Relaxed structures from a DFT study of SiBr2 adsorbed on Si-terminated ZrSi2(021) (axes c < a < b)

They can include metastable forms and reference structures, such as a clean host or a free molecule. Learned potentials proposed many of the starting structures, and made any amorphous part.

A slab (Br2Si37Zr18), relaxed in rev-vdW-DF2 with the first 30 atoms held:
57
Lattice="9.9472 0 0 -3.7619 9.2084 0 0 0 25" pbc="T T F"
Si 2.498 0.55 6
Si 4.559 3.619 6
Si 6.621 6.689 6
Si 7.399 1.712 6.352
Si -0.487 4.781 6.352
Si 1.575 7.851 6.352
Zr 9.669 0.187 7.045
Zr 1.783 3.256 7.045
Zr 3.845 6.326 7.045
Zr 4.782 1.242 7.301
Zr 6.844 4.311 7.301
Zr -1.041 7.381 7.301
Si -0.833 2.787 7.994
Si 1.229 5.856 7.994
Si 3.291 8.926 7.994
Si 2.007 0.879 8.345
Si 4.068 3.949 8.345
Si 6.13 7.018 8.345
Si 5.917 2.707 9.291
Si -1.969 5.777 9.291
Si 0.093 8.846 9.291
Si 8.756 0.8 9.642
Si 0.871 3.869 9.642
Si 2.932 6.939 9.642
Zr 3.141 2.345 10.335
Zr 5.202 5.414 10.335
Zr -2.683 8.484 10.335
Zr 6.14 0.33 10.591
Zr 8.202 3.4 10.591
Zr 0.316 6.469 10.591
Si 0.498 1.877 11.262
Si 2.585 4.946 11.302
Si 4.633 8.017 11.275
Si -0.444 9.185 11.649
Si 5.406 3.074 11.67
Si -2.495 6.12 11.674
Si 7.205 1.845 12.639
Si -0.652 4.897 12.576
Si 1.387 7.971 12.586
Si -3.578 9.116 12.944
Si 2.231 2.906 12.979
Si 4.353 6.034 13.024
Zr 4.541 1.385 13.598
Zr -1.281 7.545 13.644
Zr 6.64 4.501 13.693
Zr 3.725 8.628 13.836
Zr -0.4 2.5 13.885
Zr 1.652 5.586 13.869
Si 3.789 4.027 14.446
Si 1.788 0.982 14.523
Si 5.985 7.261 14.51
Si -0.831 5.043 14.908
Si 1.202 8.124 14.928
Si 7.027 1.875 15.022
Si 5.02 2.776 16.045
Br 6.136 4.779 16.66
Br 4.323 1.967 18.037

A slab (Br2Si37Zr18), relaxed in rev-vdW-DF2 with the first 30 atoms held:
57
Lattice="9.9472 0 0 -3.7619 9.2084 0 0 0 25" pbc="T T F"
Si 2.498 0.55 6
Si 4.559 3.619 6
Si 6.621 6.689 6
Si 7.399 1.712 6.352
Si -0.487 4.781 6.352
Si 1.575 7.851 6.352
Zr 9.669 0.187 7.045
Zr 1.783 3.256 7.045
Zr 3.845 6.326 7.045
Zr 4.782 1.242 7.301
Zr 6.844 4.311 7.301
Zr -1.041 7.381 7.301
Si -0.833 2.787 7.994
Si 1.229 5.856 7.994
Si 3.291 8.926 7.994
Si 2.007 0.879 8.345
Si 4.068 3.949 8.345
Si 6.13 7.018 8.345
Si 5.917 2.707 9.291
Si -1.969 5.777 9.291
Si 0.093 8.846 9.291
Si 8.756 0.8 9.642
Si 0.871 3.869 9.642
Si 2.932 6.939 9.642
Zr 3.141 2.345 10.335
Zr 5.202 5.414 10.335
Zr -2.683 8.484 10.335
Zr 6.14 0.33 10.591
Zr 8.202 3.4 10.591
Zr 0.316 6.469 10.591
Si 0.509 1.885 11.292
Si 2.573 4.954 11.278
Si 4.634 8.023 11.278
Si 5.413 3.043 11.656
Si -2.47 6.116 11.656
Si -0.422 9.192 11.666
Si 7.231 1.811 12.583
Si -0.642 4.899 12.583
Si 1.408 7.963 12.566
Si 4.318 6.008 12.923
Si 2.218 2.916 13.013
Si -3.56 9.122 13.013
Zr 6.663 4.433 13.627
Zr 4.554 1.393 13.659
Zr -1.267 7.535 13.659
Zr 1.674 5.584 13.828
Zr 3.711 8.616 13.828
Zr -0.404 2.499 13.886
Si 3.968 4.098 14.473
Si 5.955 7.055 14.473
Si 1.814 1.009 14.567
Si 7.024 1.929 14.924
Si -0.83 5.046 14.924
Si 1.207 8.098 14.896
Si 4.846 5.654 16.067
Br 6.456 4.572 17.302
Br 3.509 6.553 17.669

A slab (Br2Si37Zr18), relaxed in rev-vdW-DF2 with the first 30 atoms held:
57
Lattice="9.9472 0 0 -3.7619 9.2084 0 0 0 25" pbc="T T F"
Si 2.498 0.55 6
Si 4.559 3.619 6
Si 6.621 6.689 6
Si 7.399 1.712 6.352
Si -0.487 4.781 6.352
Si 1.575 7.851 6.352
Zr 9.669 0.187 7.045
Zr 1.783 3.256 7.045
Zr 3.845 6.326 7.045
Zr 4.782 1.242 7.301
Zr 6.844 4.311 7.301
Zr -1.041 7.381 7.301
Si -0.833 2.787 7.994
Si 1.229 5.856 7.994
Si 3.291 8.926 7.994
Si 2.007 0.879 8.345
Si 4.068 3.949 8.345
Si 6.13 7.018 8.345
Si 5.917 2.707 9.291
Si -1.969 5.777 9.291
Si 0.093 8.846 9.291
Si 8.756 0.8 9.642
Si 0.871 3.869 9.642
Si 2.932 6.939 9.642
Zr 3.141 2.345 10.335
Zr 5.202 5.414 10.335
Zr -2.683 8.484 10.335
Zr 6.14 0.33 10.591
Zr 8.202 3.4 10.591
Zr 0.316 6.469 10.591
Si 0.502 1.89 11.273
Si 2.571 4.963 11.26
Si 4.624 8.02 11.26
Si 5.438 3.037 11.648
Si -2.454 6.095 11.647
Si -0.386 9.168 11.652
Si 7.259 1.805 12.598
Si -0.626 4.877 12.599
Si 1.438 7.942 12.613
Si 4.349 5.987 12.847
Si 2.245 2.979 13.001
Si -3.609 9.074 13.002
Zr 4.611 1.381 13.632
Zr 6.653 4.439 13.64
Zr -1.235 7.488 13.633
Zr 1.739 5.584 13.847
Zr 3.735 8.557 13.848
Zr -0.376 2.481 13.885
Si 1.963 0.909 14.31
Si 4.008 4.031 14.464
Si 6.03 7.043 14.466
Si 7.049 1.92 14.942
Si -0.812 5.029 14.942
Si 1.144 8.14 14.971
Si 4.045 6.189 15.549
Br 0.878 1.651 16.284
Br 3.896 6.283 17.81

A slab (Br2Si37Zr18), relaxed in rev-vdW-DF2 with the first 30 atoms held:
57
Lattice="9.9472 0 0 -3.7619 9.2084 0 0 0 25" pbc="T T F"
Si 2.498 0.55 6
Si 4.559 3.619 6
Si 6.621 6.689 6
Si 7.399 1.712 6.352
Si -0.487 4.781 6.352
Si 1.575 7.851 6.352
Zr 9.669 0.187 7.045
Zr 1.783 3.256 7.045
Zr 3.845 6.326 7.045
Zr 4.782 1.242 7.301
Zr 6.844 4.311 7.301
Zr -1.041 7.381 7.301
Si -0.833 2.787 7.994
Si 1.229 5.856 7.994
Si 3.291 8.926 7.994
Si 2.007 0.879 8.345
Si 4.068 3.949 8.345
Si 6.13 7.018 8.345
Si 5.917 2.707 9.291
Si -1.969 5.777 9.291
Si 0.093 8.846 9.291
Si 8.756 0.8 9.642
Si 0.871 3.869 9.642
Si 2.932 6.939 9.642
Zr 3.141 2.345 10.335
Zr 5.202 5.414 10.335
Zr -2.683 8.484 10.335
Zr 6.14 0.33 10.591
Zr 8.202 3.4 10.591
Zr 0.316 6.469 10.591
Si 2.58 4.956 11.249
Si 0.506 1.881 11.294
Si 4.636 8.021 11.267
Si 5.405 3.049 11.656
Si -2.476 6.106 11.665
Si -0.421 9.198 11.656
Si 7.24 1.825 12.591
Si 1.398 7.983 12.59
Si -0.638 4.879 12.653
Si 2.246 2.979 12.982
Si 4.335 6.02 13
Si -3.615 9.053 12.99
Zr 4.567 1.399 13.649
Zr 6.586 4.44 13.64
Zr -1.269 7.546 13.618
Zr 1.707 5.587 13.82
Zr -0.378 2.473 13.919
Zr 3.717 8.629 13.855
Si 1.894 0.934 14.313
Si 3.905 4.068 14.478
Si 5.927 7.151 14.546
Si 7.018 1.944 14.93
Si 1.208 8.082 14.941
Si -1.095 5.159 15.01
Si 0.897 4.784 16.238
Br 0.498 2.51 16.751
Br 0.874 5.771 18.263

A slab (Br2Si37Zr18), relaxed in rev-vdW-DF2 with the first 30 atoms held:
57
Lattice="9.9472 0 0 -3.7619 9.2084 0 0 0 25" pbc="T T F"
Si 2.498 0.55 6
Si 4.559 3.619 6
Si 6.621 6.689 6
Si 7.399 1.712 6.352
Si -0.487 4.781 6.352
Si 1.575 7.851 6.352
Zr 9.669 0.187 7.045
Zr 1.783 3.256 7.045
Zr 3.845 6.326 7.045
Zr 4.782 1.242 7.301
Zr 6.844 4.311 7.301
Zr -1.041 7.381 7.301
Si -0.833 2.787 7.994
Si 1.229 5.856 7.994
Si 3.291 8.926 7.994
Si 2.007 0.879 8.345
Si 4.068 3.949 8.345
Si 6.13 7.018 8.345
Si 5.917 2.707 9.291
Si -1.969 5.777 9.291
Si 0.093 8.846 9.291
Si 8.756 0.8 9.642
Si 0.871 3.869 9.642
Si 2.932 6.939 9.642
Zr 3.141 2.345 10.335
Zr 5.202 5.414 10.335
Zr -2.683 8.484 10.335
Zr 6.14 0.33 10.591
Zr 8.202 3.4 10.591
Zr 0.316 6.469 10.591
Si 0.51 1.885 11.262
Si 2.576 4.954 11.279
Si 4.635 8.02 11.279
Si 5.396 3.058 11.661
Si -2.49 6.126 11.661
Si -0.407 9.182 11.657
Si 7.213 1.825 12.593
Si -0.662 4.911 12.593
Si 1.416 7.958 12.595
Si 2.257 2.922 13.037
Si 4.315 6.011 12.971
Si -3.551 9.083 13.037
Zr 4.584 1.385 13.645
Zr 6.619 4.463 13.643
Zr -1.249 7.51 13.645
Zr -0.424 2.512 13.836
Zr 1.675 5.551 13.876
Zr 3.741 8.628 13.876
Si 1.92 0.938 14.502
Si 3.913 4.103 14.508
Si 5.928 7.104 14.507
Si 7.027 1.97 14.936
Si -0.866 5.028 14.936
Si 1.207 8.098 14.93
Si 0.554 1.854 16.286
Br 9.811 0.156 17.616
Br 1.863 3.133 17.619
